Relaxed structures from a DFT study of a proton bound to O at the 180° domain wall on (100) in polar orthorhombic (Pca21) Hf0.5Zr0.5O2

They can include metastable forms and reference structures, such as a clean host or a free molecule. Learned potentials proposed many of the starting structures, and made any amorphous part.

The defect with the wall at one place (HHf32O128Zr32, charge +1), relaxed in r2SCAN+rVV10:
193
Lattice="5.0629 5.039 0 -5.0629 5.039 0 -0.0854 -0.0874 41.9046" pbc="T T T"
Hf 0.094 4.937 0.171
Hf 0.094 9.976 0.171
O -2.843 5.785 0.585
O 2.22 5.785 0.585
O -1.242 3.435 1.255
O -1.242 8.474 1.256
O 1.274 3.597 1.365
O 1.274 8.636 1.365
O -0.49 0.807 1.924
O -0.49 5.846 1.924
Zr -2.435 4.913 2.449
Zr 2.628 4.913 2.449
Hf 0.053 2.575 2.78
Hf 0.053 7.614 2.78
O -3.119 6.662 3.229
O 1.943 6.662 3.229
O -1.186 3.95 3.856
O 3.877 3.951 3.856
O -3.739 3.939 3.994
O 1.324 3.939 3.994
O -0.613 1.576 4.517
O -0.613 6.615 4.517
Zr -2.471 2.568 5.057
Zr -2.471 7.607 5.057
Hf 0.059 4.907 5.396
Hf 0.059 9.946 5.396
O -3.163 5.885 5.882
O 1.9 5.884 5.882
O -1.202 3.542 6.46
O -1.202 8.581 6.46
O 1.314 3.542 6.621
O 1.314 8.581 6.621
O -0.627 0.872 7.142
O -0.627 5.911 7.142
Zr -2.48 4.922 7.677
Zr 2.583 4.922 7.677
Hf 0.046 2.578 8.013
Hf 0.046 7.617 8.013
O -3.176 6.643 8.514
O 1.887 6.643 8.514
O -1.212 3.945 9.08
O 3.851 3.945 9.08
O -3.76 3.952 9.242
O 1.303 3.952 9.242
O -0.636 1.581 9.772
O -0.636 6.62 9.772
Zr -2.493 2.572 10.295
Zr 2.57 2.572 10.295
Hf 0.039 4.913 10.632
Hf 0.039 9.952 10.632
O -3.18 5.886 11.137
O 1.883 5.886 11.137
O -1.223 3.553 11.705
O -1.223 8.592 11.705
O 1.292 3.539 11.855
O 1.292 8.578 11.854
O -0.63 0.868 12.416
O -0.63 5.907 12.416
Zr -2.502 4.925 12.912
Zr 2.561 4.925 12.911
Hf 0.033 2.589 13.25
Hf 0.033 7.629 13.249
O -3.158 6.679 13.738
O 1.904 6.678 13.738
O -1.241 3.933 14.335
O 3.821 3.933 14.335
O -3.791 3.985 14.445
O 1.273 3.985 14.445
O -0.549 1.635 15.092
O -0.55 6.674 15.093
Zr -2.522 2.573 15.518
Zr 2.541 2.573 15.52
Hf 0.049 4.905 15.85
Hf 0.046 9.943 15.851
O -2.905 5.757 16.253
O 2.162 5.756 16.252
O 1.178 3.35 17.016
O -1.341 3.679 17.007
O 1.178 8.387 17.012
O -1.34 8.714 17.007
O 0.151 0.746 17.74
O 0.158 5.781 17.741
Zr -2.74 4.918 18.128
Zr 2.322 4.921 18.131
Hf -0.18 2.592 18.453
Hf -0.178 7.624 18.456
O -2.153 6.717 18.891
O 2.909 6.721 18.893
O -3.974 3.996 19.564
O 1.089 4.001 19.578
O -1.425 3.955 19.696
O 3.632 3.951 19.684
O 0.45 1.646 20.253
O 0.444 6.677 20.267
Zr 2.341 2.591 20.72
Zr 2.346 7.634 20.73
Hf -0.18 4.931 21.08
Hf 4.883 4.942 21.051
O -2.037 5.9 21.573
O 3.015 5.898 21.572
O 1.077 8.614 22.145
O 1.085 3.566 22.183
O -1.438 3.56 22.324
O -1.44 8.607 22.292
O 0.479 0.872 22.854
O 0.493 5.928 22.907
Zr -2.711 4.94 23.362
Zr 2.365 4.94 23.364
Hf -0.192 7.682 23.624
Hf -0.153 2.603 23.686
O -2.034 6.669 24.191
O 3.028 6.66 24.22
O -3.954 3.91 24.775
O 1.104 3.989 24.822
O 3.657 3.943 24.93
O -1.398 3.961 24.935
O 0.492 1.606 25.465
O 0.417 6.657 25.543
Zr 2.378 2.548 25.998
Zr -2.585 2.599 26.005
Hf 4.91 4.926 26.336
H 0.119 7.215 26.285
Hf -0.15 4.776 26.407
O -1.989 5.858 26.827
O 3.058 5.872 26.825
O 1.12 3.481 27.444
O 1.106 8.526 27.365
O -1.392 8.553 27.545
O -1.393 3.511 27.563
O 0.526 0.832 28.086
O 0.52 5.889 28.059
Zr -2.684 4.915 28.655
Zr 2.398 4.893 28.651
Hf -0.131 2.534 29.022
Hf -0.144 7.593 29.009
O -1.988 6.62 29.459
O 3.083 6.614 29.458
O -3.947 3.925 30.02
O 1.119 3.931 30.036
O -1.399 3.919 30.185
O 3.666 3.919 30.189
O 0.551 1.547 30.71
O 0.542 6.589 30.701
Zr -2.671 2.552 31.284
Zr 2.395 2.558 31.295
Hf -0.142 4.893 31.617
Hf -0.142 9.932 31.623
O -1.978 5.868 32.081
O 3.085 5.868 32.081
O 1.115 8.563 32.649
O 1.115 3.524 32.655
O -1.4 3.527 32.815
O -1.399 8.568 32.818
O 0.541 0.86 33.332
O 0.543 5.901 33.329
Zr -2.67 4.902 33.907
Zr 2.392 4.904 33.909
Hf -0.143 2.558 34.241
Hf -0.142 7.595 34.241
O -1.982 6.628 34.706
O 3.08 6.629 34.706
O -3.947 3.929 35.275
O 1.115 3.93 35.277
O -1.399 3.933 35.437
O 3.664 3.932 35.437
O 0.536 1.56 35.966
O 0.537 6.599 35.966
Zr -2.673 2.561 36.525
Zr 2.39 2.56 36.525
Hf -0.141 4.899 36.863
Hf 4.922 4.899 36.862
O -1.991 5.866 37.328
O 3.072 5.866 37.328
O 1.118 3.537 37.905
O 1.118 8.577 37.904
O -1.403 3.518 38.038
O -1.403 8.557 38.038
O 0.494 0.837 38.624
O 0.494 5.876 38.624
Zr -2.651 4.901 39.138
Zr 2.412 4.901 39.138
Hf -0.172 2.568 39.472
Hf -0.172 7.607 39.471
O -2.131 6.707 39.915
O 2.933 6.707 39.915
O -3.871 3.851 40.536
O 1.192 3.851 40.537
O -1.326 4.064 40.636
O 3.737 4.064 40.636
O 0.16 1.659 41.275
O 0.159 6.698 41.275
Zr -2.659 2.523 41.75
Zr 2.404 2.523 41.75

The defect with the wall at one place (HHf32O128Zr32, charge +1), relaxed in r2SCAN+rVV10:
193
Lattice="5.0629 5.039 0 -5.0629 5.039 0 -0.0854 -0.0874 41.9046" pbc="T T T"
Hf -4.954 4.931 0.14
Hf 0.108 4.931 0.14
O -2.818 5.778 0.581
O 2.244 5.778 0.581
O -1.232 3.418 1.25
O -1.232 8.457 1.25
O 1.285 3.588 1.357
O 1.285 8.627 1.357
O -0.469 0.789 1.921
O -0.469 5.828 1.921
Zr -2.416 4.897 2.417
Zr 2.647 4.897 2.416
Hf 0.068 2.563 2.749
Hf 0.068 7.602 2.749
O -3.102 6.645 3.228
O 1.961 6.645 3.228
O -1.17 3.931 3.849
O 3.892 3.931 3.85
O -3.722 3.924 3.987
O 1.342 3.925 3.986
O -0.593 1.56 4.515
O -0.592 6.6 4.515
Zr -2.455 2.543 5.022
Zr -2.454 7.584 5.023
Hf 0.077 4.887 5.365
Hf 0.075 9.924 5.367
O -3.144 5.862 5.881
O 1.917 5.863 5.884
O -1.185 3.521 6.453
O -1.184 8.558 6.456
O 1.333 3.513 6.61
O 1.333 8.552 6.615
O -0.61 0.846 7.139
O -0.61 5.884 7.139
Zr -2.46 4.893 7.641
Zr 2.602 4.893 7.648
Hf 0.06 2.56 7.977
Hf 0.062 7.594 7.987
O -3.167 6.61 8.507
O 1.904 6.612 8.516
O -1.197 3.913 9.078
O 3.868 3.912 9.082
O -3.742 3.923 9.243
O 1.319 3.931 9.229
O -0.613 1.55 9.759
O -0.623 6.584 9.759
Zr -2.485 7.558 10.241
Zr -2.47 2.542 10.252
Hf 0.048 4.88 10.62
Hf 0.064 9.938 10.618
O -3.16 5.84 11.137
O 1.906 5.859 11.164
O -1.213 3.511 11.719
O -1.211 8.544 11.704
O 1.307 3.471 11.82
O 1.323 8.52 11.899
O -0.632 0.838 12.393
O -0.61 5.891 12.393
Zr 2.584 4.769 12.86
Zr -2.471 4.933 12.934
H 2.311 7.226 12.96
Hf 0.053 2.549 13.269
Hf -0.034 7.639 13.264
O 1.983 6.67 13.689
O -3.14 6.663 13.758
O -1.212 3.93 14.332
O 3.844 3.951 14.328
O 1.31 3.98 14.447
O -3.757 3.904 14.497
O -0.599 1.592 15.02
O -0.602 6.62 14.99
Zr 2.579 2.587 15.588
Zr -2.442 2.624 15.65
Hf -4.995 4.927 15.904
Hf 0.059 4.93 15.899
O 1.902 5.908 16.323
O -3.148 5.889 16.374
O -1.189 8.596 16.94
O -1.186 3.568 16.971
O 1.322 3.566 17.099
O 1.329 8.614 17.138
O -0.628 0.9 17.62
O -0.614 5.936 17.619
Zr -2.466 4.948 18.225
Zr 2.596 4.936 18.197
Hf 0.063 2.59 18.547
Hf 0.06 7.63 18.538
O -3.165 6.667 19
O 1.904 6.658 18.989
O -1.194 3.963 19.578
O 3.864 3.967 19.566
O -3.743 3.958 19.748
O 1.32 3.963 19.736
O -0.628 6.627 20.247
O -0.622 1.589 20.25
Zr -2.473 2.588 20.831
Zr 2.59 2.594 20.832
Hf -5.003 4.933 21.163
Hf 0.059 4.933 21.162
O -3.165 5.906 21.625
O 1.897 5.903 21.625
O -1.199 3.56 22.197
O -1.198 8.601 22.195
O 1.315 3.563 22.362
O 1.316 8.602 22.365
O -0.624 0.894 22.882
O -0.623 5.934 22.881
Zr -2.477 4.935 23.449
Zr 2.586 4.935 23.45
Hf 0.058 2.592 23.783
Hf 0.059 7.631 23.784
O -3.16 6.664 24.248
O 1.903 6.663 24.248
O -1.202 3.96 24.822
O 3.861 3.96 24.822
O -3.751 3.965 24.978
O 1.312 3.965 24.977
O -0.608 1.599 25.527
O -0.608 6.638 25.527
Zr -2.478 2.588 26.067
Zr 2.585 2.588 26.067
Hf -5.002 4.926 26.402
Hf 0.06 4.926 26.402
O -3.13 5.87 26.852
O 1.933 5.87 26.852
O -1.213 3.577 27.451
O -1.213 8.616 27.45
O 1.3 3.532 27.569
O 1.3 8.571 27.57
O -0.519 0.842 28.206
O -0.519 5.88 28.206
Zr -2.492 4.937 28.675
Zr 2.571 4.937 28.675
Hf 0.085 2.607 29.001
Hf 0.085 7.646 29.001
O -2.873 6.794 29.367
O 2.19 6.793 29.367
O -1.308 3.829 30.122
O 3.755 3.829 30.122
O -3.854 4.159 30.137
O 1.209 4.159 30.137
O 0.187 1.723 30.857
O 0.187 6.762 30.857
Zr -2.701 2.583 31.283
Zr 2.362 2.583 31.283
Hf -0.146 4.92 31.607
Hf 4.917 4.92 31.607
O -2.117 5.822 32.003
O 2.946 5.822 32.003
O 1.123 3.505 32.694
O 1.123 8.544 32.694
O -1.394 3.554 32.806
O -1.394 8.593 32.806
O 0.487 0.829 33.37
O 0.487 5.868 33.37
Zr -2.684 4.904 33.88
Zr 2.379 4.904 33.88
Hf -0.145 2.571 34.215
Hf -0.145 7.609 34.215
O -2.009 6.646 34.678
O 3.054 6.646 34.678
O -3.946 3.938 35.288
O 1.117 3.938 35.288
O -1.4 3.939 35.429
O 3.663 3.939 35.429
O 0.523 1.576 35.975
O 0.523 6.615 35.975
Zr -2.673 2.559 36.492
Zr 2.39 2.559 36.492
Hf -0.134 4.897 36.834
Hf -0.134 9.936 36.834
O -1.991 5.863 37.32
O 3.072 5.863 37.32
O 1.126 3.534 37.904
O 1.126 8.573 37.904
O -1.396 3.512 38.029
O -1.396 8.551 38.029
O 0.501 0.829 38.623
O 0.501 5.868 38.623
Zr -2.642 4.896 39.103
Zr 2.421 4.896 39.104
Hf -0.158 2.565 39.442
Hf -0.158 7.604 39.442
O -2.112 6.698 39.911
O 2.951 6.698 39.911
O -3.86 3.848 40.53
O 1.203 3.849 40.53
O -1.318 4.055 40.63
O 3.745 4.055 40.631
O 0.188 1.654 41.268
O 0.188 6.694 41.268
Zr -2.648 2.517 41.716
Zr 2.415 2.516 41.716

The defect with the wall at one place (HHf32O128Zr32, charge +1), relaxed in r2SCAN+rVV10:
193
Lattice="5.0629 5.039 0 -5.0629 5.039 0 -0.0854 -0.0874 41.9046" pbc="T T T"
Hf -4.968 4.946 0.16
Hf 0.095 4.946 0.16
O -2.837 5.794 0.585
O 2.226 5.794 0.585
O -1.242 3.441 1.255
O -1.242 8.48 1.255
O 1.274 3.606 1.364
O 1.274 8.644 1.364
O -0.485 0.812 1.925
O -0.485 5.851 1.925
Zr -2.432 4.92 2.437
Zr 2.631 4.92 2.437
Hf 0.055 2.583 2.769
Hf 0.055 7.622 2.769
O -3.116 6.67 3.231
O 1.947 6.67 3.231
O -1.184 3.957 3.855
O 3.879 3.957 3.854
O -3.736 3.949 3.993
O 1.327 3.948 3.993
O -0.609 1.585 4.519
O -0.609 6.624 4.519
Zr -2.468 2.575 5.045
Zr -2.469 7.614 5.045
Hf 0.062 4.914 5.385
Hf 0.062 9.953 5.385
O -3.16 5.892 5.884
O 1.903 5.892 5.884
O -1.2 3.55 6.459
O -1.2 8.589 6.459
O 1.317 3.547 6.62
O 1.317 8.586 6.62
O -0.624 0.878 7.144
O -0.623 5.918 7.144
Zr -2.477 4.93 7.665
Zr 2.586 4.93 7.665
Hf 0.049 2.587 8.002
Hf 0.048 7.626 8.002
O 1.889 6.649 8.516
O -3.173 6.65 8.516
O -1.21 3.952 9.08
O 3.853 3.951 9.079
O -3.758 3.962 9.239
O 1.306 3.961 9.241
O -0.632 1.59 9.774
O -0.632 6.629 9.775
Zr -2.49 2.579 10.282
Zr 2.574 2.578 10.283
Hf 0.042 4.921 10.621
Hf 0.041 9.959 10.622
O -3.177 5.893 11.138
O 1.886 5.894 11.139
O -1.221 3.562 11.704
O -1.22 8.601 11.704
O 1.296 3.546 11.854
O 1.294 8.58 11.851
O -0.628 0.876 12.42
O -0.625 5.912 12.42
Zr -2.498 4.93 12.899
Zr 2.565 4.931 12.901
Hf 0.034 2.604 13.238
Hf 0.036 7.636 13.24
O -3.158 6.684 13.736
O 1.905 6.682 13.744
O -1.235 3.945 14.339
O 3.824 3.935 14.332
O -3.785 3.993 14.433
O 1.274 3.992 14.451
O -0.544 1.651 15.092
O -0.553 6.676 15.109
Zr -2.514 2.58 15.506
Zr 2.534 2.566 15.506
Hf 0.049 9.956 15.827
Hf 0.063 4.914 15.859
O -2.929 5.761 16.258
O 2.168 5.762 16.259
O 1.182 3.354 17.026
O -1.336 3.694 17.013
O 1.178 8.397 16.987
O -1.343 8.714 16.987
O 0.117 0.726 17.741
O 0.189 5.799 17.782
Zr -2.746 4.912 18.137
Zr 2.336 4.919 18.141
Hf -0.166 2.583 18.444
Hf -0.196 7.668 18.382
O -2.174 6.712 18.865
O 2.88 6.716 18.907
O -3.962 3.942 19.566
O 1.104 4.015 19.607
O -1.403 3.936 19.678
O 3.651 3.913 19.683
O 0.429 1.639 20.244
O 0.354 6.682 20.313
Zr 2.35 2.552 20.746
Zr -2.614 2.6 20.757
Hf 4.889 4.926 21.089
H 0.077 7.238 21.063
Hf -0.171 4.775 21.155
O 3.019 5.86 21.55
O -2.031 5.846 21.551
O 1.086 8.519 22.128
O 1.101 3.478 22.202
O -1.413 3.512 22.312
O -1.411 8.553 22.295
O 0.498 0.826 22.841
O 0.491 5.885 22.812
Zr -2.705 4.912 23.403
Zr 2.375 4.892 23.399
Hf -0.15 2.536 23.771
Hf -0.162 7.593 23.762
O -2.009 6.62 24.203
O 3.06 6.615 24.2
O -3.963 3.928 24.774
O 1.102 3.933 24.787
O -1.417 3.917 24.935
O 3.647 3.918 24.939
O 0.532 1.549 25.459
O 0.524 6.59 25.451
Zr 2.378 2.557 26.044
Zr 2.375 7.591 26.034
Hf -0.158 4.893 26.366
Hf 4.906 4.893 26.372
O -1.993 5.87 26.829
O 3.071 5.869 26.83
O 1.099 3.523 27.404
O 1.1 8.562 27.398
O -1.416 3.529 27.567
O -1.415 8.57 27.57
O 0.531 0.861 28.077
O 0.532 5.901 28.075
Zr -2.684 4.903 28.657
Zr 2.377 4.905 28.66
Hf -0.154 2.557 28.989
Hf -0.153 7.594 28.989
O -1.989 6.623 29.457
O 3.074 6.625 29.458
O -3.96 3.929 30.023
O 1.103 3.93 30.025
O -1.412 3.927 30.195
O 3.651 3.927 30.196
O 0.536 1.556 30.703
O 0.536 6.594 30.703
Zr -2.682 2.557 31.279
Zr 2.381 2.557 31.278
Hf -0.15 4.901 31.609
Hf 4.912 4.901 31.609
O -1.986 5.876 32.084
O 3.077 5.876 32.084
O 1.107 3.534 32.65
O 1.106 8.573 32.649
O -1.409 3.534 32.819
O -1.409 8.573 32.819
O 0.535 0.868 33.332
O 0.536 5.907 33.332
Zr -2.678 4.91 33.897
Zr 2.385 4.91 33.897
Hf -0.149 2.565 34.23
Hf -0.149 7.604 34.23
O -1.987 6.634 34.709
O 3.076 6.634 34.709
O -3.953 3.935 35.275
O 1.11 3.935 35.275
O -1.405 3.941 35.438
O 3.658 3.941 35.438
O 0.532 1.568 35.968
O 0.532 6.607 35.968
Zr -2.677 2.566 36.513
Zr 2.386 2.566 36.513
Hf -0.143 4.905 36.851
Hf 4.92 4.905 36.852
O -1.992 5.873 37.331
O 3.071 5.873 37.331
O 1.116 3.545 37.904
O 1.116 8.584 37.904
O -1.405 3.523 38.037
O -1.405 8.562 38.037
O 0.494 0.843 38.624
O 0.494 5.882 38.624
Zr -2.652 4.908 39.126
Zr 2.411 4.908 39.126
Hf -0.17 2.576 39.461
Hf -0.17 7.615 39.461
O -2.127 6.713 39.916
O 2.936 6.713 39.916
O -3.871 3.86 40.536
O 1.192 3.86 40.536
O -1.327 4.071 40.636
O 3.736 4.07 40.636
O 0.167 1.668 41.274
O 0.167 6.707 41.274
Zr -2.658 2.532 41.738
Zr 2.405 2.532 41.738

The defect with the wall at one place (HHf32O128Zr32, charge +1), relaxed in r2SCAN+rVV10:
193
Lattice="5.0629 5.039 0 -5.0629 5.039 0 -0.0854 -0.0874 41.9046" pbc="T T T"
Hf -4.957 4.943 0.16
Hf 0.106 4.943 0.16
O -2.826 5.793 0.579
O 2.237 5.793 0.579
O -1.23 3.444 1.251
O -1.23 8.483 1.251
O 1.287 3.606 1.359
O 1.287 8.645 1.359
O -0.474 0.815 1.92
O -0.474 5.854 1.92
Zr -2.421 4.925 2.436
Zr 2.642 4.925 2.435
Hf 0.067 2.586 2.767
Hf 0.067 7.625 2.767
O -3.104 6.675 3.224
O 1.959 6.675 3.224
O -1.171 3.964 3.848
O 3.892 3.964 3.848
O -3.724 3.954 3.987
O 1.339 3.954 3.987
O -0.599 1.592 4.511
O -0.599 6.631 4.511
Zr -2.456 2.584 5.042
Zr -2.456 7.623 5.042
Hf 0.073 4.923 5.38
Hf 0.074 9.962 5.38
O -3.151 5.904 5.876
O 1.912 5.904 5.876
O -1.188 3.562 6.45
O -1.188 8.6 6.45
O 1.33 3.561 6.614
O 1.33 8.6 6.615
O -0.614 0.892 7.132
O -0.614 5.931 7.132
Zr -2.466 4.945 7.661
Zr 2.597 4.945 7.661
Hf 0.059 2.599 7.995
Hf 0.059 7.638 7.996
O -3.167 6.662 8.509
O 1.897 6.662 8.509
O -1.198 3.968 9.068
O 3.865 3.968 9.068
O -3.745 3.973 9.238
O 1.318 3.974 9.237
O -0.632 1.604 9.755
O -0.631 6.642 9.755
Zr -2.478 2.597 10.279
Zr 2.585 2.597 10.279
Hf 0.049 4.94 10.613
Hf 0.049 9.98 10.613
O -3.181 5.923 11.135
O 1.879 5.924 11.135
O -1.211 3.584 11.69
O -1.21 8.623 11.69
O 1.306 3.572 11.859
O 1.308 8.615 11.864
O -0.641 0.911 12.38
O -0.642 5.95 12.381
Zr -2.491 4.961 12.898
Zr 2.571 4.962 12.897
Hf 0.035 2.616 13.231
Hf 0.039 7.657 13.232
O -3.196 6.674 13.761
O 1.876 6.681 13.76
O -1.223 3.979 14.311
O 3.844 3.982 14.311
O -3.769 3.99 14.495
O 1.292 3.997 14.472
O -0.653 1.621 15.018
O -0.653 6.659 15.006
Zr -2.501 2.61 15.521
Zr 2.565 2.613 15.504
Hf 0.019 4.955 15.842
Hf -5.036 4.957 15.864
O -3.197 5.94 16.391
O 1.852 5.933 16.379
O -1.232 3.605 16.933
O -1.232 8.637 16.935
O 1.294 3.569 17.063
O 1.288 8.631 17.123
O -0.626 0.898 17.675
O -0.648 5.945 17.658
Zr 2.529 4.942 18.119
Zr -2.535 4.976 18.149
Hf 0.044 2.661 18.441
Hf 0.041 7.651 18.48
O 1.969 6.741 18.939
O -3.131 6.718 19.022
O -1.306 3.944 19.539
O 3.748 3.895 19.543
O 1.212 4.09 19.678
O -3.861 4.069 19.833
O -0.448 1.753 20.27
O -0.337 6.738 20.308
Zr -2.467 2.55 20.673
Zr -2.468 7.593 20.773
Hf 4.827 4.994 21.041
Hf -0.112 4.902 21.114
O 2.744 5.703 21.518
O -2.247 5.734 21.574
O 1.258 3.33 22.22
O -1.275 3.548 22.282
O -1.211 8.596 22.299
O 1.425 8.055 22.455
O 0.458 0.699 22.817
O 0.377 5.724 22.931
H 2.067 7.485 23.004
Zr 2.38 4.796 23.404
Zr -2.643 4.892 23.421
Hf -0.096 2.511 23.716
Hf -0.178 7.513 23.825
O 2.991 6.639 24.089
O -2.048 6.626 24.213
O -3.958 3.912 24.817
O 1.114 3.886 24.815
O -1.388 3.868 24.926
O 3.648 3.881 24.956
O 0.501 1.52 25.445
O 0.528 6.562 25.503
Zr 2.389 7.576 26.042
Zr 2.364 2.525 26.075
Hf -0.149 4.847 26.379
Hf -0.141 9.896 26.373
O -1.996 5.824 26.819
O 3.065 5.836 26.804
O 1.103 3.489 27.425
O 1.115 8.523 27.42
O -1.406 3.497 27.572
O -1.409 8.542 27.577
O 0.541 0.836 28.075
O 0.526 5.859 28.094
Zr -2.675 4.874 28.667
Zr 2.385 4.883 28.665
Hf -0.143 2.528 29.002
Hf -0.143 7.567 28.997
O -1.985 6.601 29.456
O 3.08 6.601 29.456
O -3.95 3.909 30.032
O 1.115 3.908 30.033
O -1.4 3.901 30.198
O 3.662 3.903 30.198
O 0.545 1.532 30.707
O 0.545 6.575 30.71
Zr -2.673 2.538 31.288
Zr 2.392 2.538 31.285
Hf -0.14 4.88 31.616
Hf -0.141 9.917 31.616
O -1.976 5.855 32.084
O 3.087 5.855 32.083
O 1.118 3.513 32.654
O 1.118 8.552 32.655
O -1.399 3.515 32.821
O -1.398 8.554 32.821
O 0.544 0.849 33.334
O 0.545 5.888 33.334
Zr -2.666 4.894 33.902
Zr 2.397 4.894 33.903
Hf -0.137 2.548 34.234
Hf -0.137 7.587 34.235
O -1.977 6.619 34.709
O 3.085 6.619 34.708
O -3.943 3.922 35.276
O 1.12 3.922 35.276
O -1.393 3.926 35.438
O 3.67 3.926 35.438
O 0.544 1.555 35.968
O 0.544 6.594 35.968
Zr -2.666 2.555 36.517
Zr 2.396 2.555 36.517
Hf -0.133 4.893 36.854
Hf -0.133 9.932 36.854
O -1.981 5.863 37.328
O 3.082 5.863 37.328
O 1.127 3.536 37.904
O 1.127 8.575 37.904
O -1.395 3.514 38.036
O -1.395 8.553 38.036
O 0.503 0.835 38.623
O 0.503 5.874 38.623
Zr -2.641 4.902 39.128
Zr 2.422 4.902 39.128
Hf -0.16 2.569 39.462
Hf -0.16 7.608 39.462
O -2.119 6.709 39.913
O 2.944 6.709 39.913
O -3.86 3.856 40.534
O 1.203 3.856 40.534
O -1.315 4.066 40.632
O 3.748 4.066 40.632
O 0.173 1.665 41.272
O 0.173 6.704 41.272
Zr -2.645 2.531 41.738
Zr 2.418 2.531 41.738

The defect with the wall at one place (HHf32O128Zr32, charge +1), relaxed in r2SCAN+rVV10:
193
Lattice="5.0629 5.039 0 -5.0629 5.039 0 -0.0854 -0.0874 41.9046" pbc="T T T"
Hf -4.951 4.945 0.16
Hf 0.112 4.945 0.16
O -2.824 5.789 0.583
O 2.239 5.789 0.583
O -1.227 3.433 1.251
O -1.227 8.472 1.252
O 1.289 3.6 1.361
O 1.289 8.639 1.361
O -0.473 0.804 1.921
O -0.473 5.843 1.921
Zr -2.415 4.907 2.438
Zr 2.648 4.907 2.438
Hf 0.071 2.572 2.769
Hf 0.071 7.611 2.769
O -3.101 6.655 3.226
O 1.961 6.655 3.226
O -1.167 3.941 3.851
O 3.896 3.941 3.851
O -3.718 3.931 3.989
O 1.345 3.931 3.989
O -0.592 1.566 4.513
O -0.592 6.605 4.513
Zr -2.451 2.552 5.044
Zr -2.451 7.591 5.044
Hf 0.08 4.894 5.383
Hf 0.08 9.933 5.383
O -3.141 5.868 5.879
O 1.922 5.868 5.879
O -1.179 3.522 6.452
O -1.179 8.561 6.452
O 1.337 3.522 6.616
O 1.337 8.561 6.616
O -0.607 0.85 7.135
O -0.607 5.889 7.135
Zr -2.456 4.897 7.664
Zr 2.607 4.897 7.664
Hf 0.07 2.555 7.998
Hf 0.07 7.594 7.998
O -3.157 6.612 8.511
O 1.906 6.612 8.511
O -1.188 3.914 9.071
O 3.875 3.914 9.071
O -3.733 3.92 9.239
O 1.33 3.92 9.24
O -0.617 1.547 9.758
O -0.616 6.586 9.758
Zr -2.467 2.535 10.281
Zr -2.467 7.574 10.282
Hf 0.061 4.881 10.616
Hf 0.061 9.92 10.616
O -3.165 5.857 11.139
O 1.897 5.857 11.138
O -1.195 3.514 11.693
O -1.194 8.553 11.693
O 1.321 3.504 11.862
O 1.321 8.543 11.861
O -0.626 0.838 12.384
O -0.626 5.877 12.385
Zr -2.474 4.881 12.9
Zr 2.588 4.883 12.9
Hf 0.053 2.543 13.235
Hf 0.055 7.581 13.233
O -3.174 6.597 13.762
O 1.889 6.599 13.76
O -1.205 3.898 14.318
O 3.858 3.896 14.318
O -3.749 3.91 14.482
O 1.311 3.91 14.481
O -0.628 1.534 15.012
O -0.628 6.574 15.014
Zr -2.484 2.517 15.518
Zr -2.484 7.557 15.511
Hf 0.047 4.871 15.856
Hf 0.045 9.902 15.854
O -3.178 5.84 16.39
O 1.893 5.829 16.377
O -1.209 3.502 16.94
O -1.211 8.535 16.945
O 1.311 3.479 17.087
O 1.299 8.516 17.095
O -0.624 0.809 17.648
O -0.625 5.855 17.668
Zr -2.499 4.863 18.14
Zr 2.575 4.85 18.134
Hf 0.056 2.537 18.447
Hf 0.035 7.58 18.48
O -3.153 6.591 19.019
O 1.892 6.59 18.967
O -1.214 3.881 19.562
O 3.822 3.866 19.585
O -3.764 3.912 19.697
O 1.287 3.897 19.696
O -0.592 1.556 20.258
O -0.542 6.625 20.386
Zr -2.467 2.464 20.689
Zr 2.504 2.511 20.794
Hf 0.029 4.793 21.123
Hf 0.002 9.921 21.093
H 0.362 7.483 21.525
O -3.101 5.704 21.628
O 2.019 5.705 21.554
O 0.98 8.065 22.083
O -1.428 3.564 22.215
O -1.371 8.607 22.225
O 1.132 3.317 22.288
O -0.337 0.716 22.906
O -0.316 5.726 22.959
Zr 2.491 4.901 23.408
Zr -2.482 4.984 23.468
Hf -0.205 2.558 23.743
Hf -0.22 7.583 23.835
O 2.789 6.749 24.17
O -2.211 6.799 24.194
O -3.897 4.033 24.693
O 1.162 4.059 24.829
O -1.349 3.905 24.961
O 3.706 3.932 24.973
O 0.46 1.634 25.451
O 0.432 6.688 25.517
Zr -2.702 2.593 26.037
Zr 2.351 2.631 26.08
Hf -0.133 4.925 26.388
Hf 4.928 4.956 26.364
O -2.018 5.897 26.79
O 3.064 5.905 26.812
O 1.097 3.564 27.445
O 1.101 8.62 27.389
O -1.409 3.58 27.576
O -1.41 8.627 27.582
O 0.536 0.917 28.075
O 0.545 5.948 28.086
Zr -2.679 4.95 28.653
Zr 2.391 4.952 28.675
Hf -0.149 2.606 29.007
Hf -0.146 7.643 28.991
O -1.982 6.67 29.447
O 3.082 6.67 29.459
O -3.95 3.973 30.019
O 1.114 3.977 30.04
O -1.405 3.97 30.2
O 3.661 3.967 30.202
O 0.546 1.595 30.706
O 0.539 6.64 30.707
Zr -2.675 2.597 31.285
Zr 2.392 2.594 31.286
Hf -0.139 4.941 31.616
Hf 4.923 4.94 31.615
O -1.978 5.911 32.084
O 3.086 5.912 32.083
O 1.117 3.564 32.654
O 1.116 8.607 32.65
O -1.398 3.568 32.821
O -1.397 8.607 32.822
O 0.546 0.899 33.334
O 0.548 5.939 33.334
Zr -2.667 4.938 33.903
Zr 2.396 4.937 33.903
Hf -0.138 2.595 34.235
Hf -0.138 7.633 34.235
O -1.974 6.66 34.708
O 3.088 6.66 34.708
O -3.941 3.959 35.276
O 1.122 3.96 35.277
O -1.394 3.964 35.439
O 3.669 3.964 35.439
O 0.543 1.59 35.967
O 0.543 6.629 35.967
Zr -2.664 2.583 36.517
Zr 2.399 2.583 36.517
Hf -0.13 4.925 36.855
Hf 4.933 4.925 36.855
O -1.98 5.889 37.33
O 3.083 5.889 37.33
O 1.128 3.558 37.904
O 1.128 8.597 37.903
O -1.391 3.537 38.036
O -1.391 8.576 38.036
O 0.509 0.855 38.623
O 0.509 5.894 38.623
Zr -2.638 4.915 39.129
Zr 2.425 4.915 39.129
Hf -0.158 2.585 39.463
Hf -0.158 7.624 39.463
O -2.111 6.719 39.914
O 2.952 6.719 39.914
O -3.856 3.862 40.533
O 1.207 3.862 40.533
O -1.313 4.076 40.635
O 3.75 4.075 40.635
O 0.183 1.668 41.271
O 0.183 6.707 41.271
Zr -2.646 2.528 41.74
Zr 2.417 2.528 41.74
